Relaxed crystal structures

LuAgGe (P-62m), relaxed in r2SCAN:
{"group": "P-62m", "cell": {"a": 7.02, "c": 4.133}, "sites": [["Lu", "3f", 0.4164, 0, 0], ["Ag", "3g", 0.748, 0, 0.5], ["Ge", "1a", 0, 0, 0], ["Ge", "2d", "1/3", "2/3", 0.5]]}

LuPdZn (P-62m), relaxed in r2SCAN:
{"group": "P-62m", "cell": {"a": 7.153, "c": 3.768}, "sites": [["Lu", "3f", 0.4033, 0, 0], ["Pd", "1a", 0, 0, 0], ["Pd", "2d", "1/3", "2/3", 0.5], ["Zn", "3g", 0.7457, 0, 0.5]]}

LiHoGe (P-62m), relaxed in r2SCAN:
{"group": "P-62m", "cell": {"a": 7.019, "c": 4.212}, "sites": [["Li", "3f", 0.233, 0, 0], ["Ho", "3g", 0.5768, 0, 0.5], ["Ge", "1b", 0, 0, 0.5], ["Ge", "2c", "1/3", "2/3", 0]]}

LaRhIn (P-62m), relaxed in r2SCAN:
{"group": "P-62m", "cell": {"a": 7.655, "c": 4.123}, "sites": [["La", "3f", 0.4144, 0, 0], ["Rh", "1a", 0, 0, 0], ["Rh", "2d", "1/3", "2/3", 0.5], ["In", "3g", 0.7556, 0, 0.5]]}

LaRhIn (P-62m), relaxed in PBEsol:
{"group": "P-62m", "cell": {"a": 7.538, "c": 4.106}, "sites": [["La", "3f", 0.4133, 0, 0], ["Rh", "1a", 0, 0, 0], ["Rh", "2d", "1/3", "2/3", 0.5], ["In", "3g", 0.7537, 0, 0.5]]}

ErAgSn (P-62m), relaxed in r2SCAN:
{"group": "P-62m", "cell": {"a": 7.331, "c": 4.442}, "sites": [["Er", "3f", 0.4287, 0, 0], ["Ag", "3g", 0.753, 0, 0.5], ["Sn", "1a", 0, 0, 0], ["Sn", "2d", "1/3", "2/3", 0.5]]}

LuPdGe (P-62m), relaxed in r2SCAN:
{"group": "P-62m", "cell": {"a": 6.874, "c": 4.027}, "sites": [["Lu", "3f", 0.4207, 0, 0], ["Pd", "3g", 0.7543, 0, 0.5], ["Ge", "1a", 0, 0, 0], ["Ge", "2d", "1/3", "2/3", 0.5]]}

LuPdGa (P-62m), relaxed in r2SCAN:
{"group": "P-62m", "cell": {"a": 7.025, "c": 3.875}, "sites": [["Lu", "3f", 0.4135, 0, 0], ["Pd", "3g", 0.7532, 0, 0.5], ["Ga", "1a", 0, 0, 0], ["Ga", "2d", "1/3", "2/3", 0.5]]}

LuAuIn (P-62m), relaxed in r2SCAN:
{"group": "P-62m", "cell": {"a": 7.67, "c": 3.847}, "sites": [["Lu", "3f", 0.4015, 0, 0], ["Au", "1a", 0, 0, 0], ["Au", "2d", "1/3", "2/3", 0.5], ["In", "3g", 0.735, 0, 0.5]]}

LuPtIn (P-62m), relaxed in r2SCAN:
{"group": "P-62m", "cell": {"a": 7.573, "c": 3.762}, "sites": [["Lu", "3f", 0.404, 0, 0], ["Pt", "1a", 0, 0, 0], ["Pt", "2d", "1/3", "2/3", 0.5], ["In", "3g", 0.7365, 0, 0.5]]}
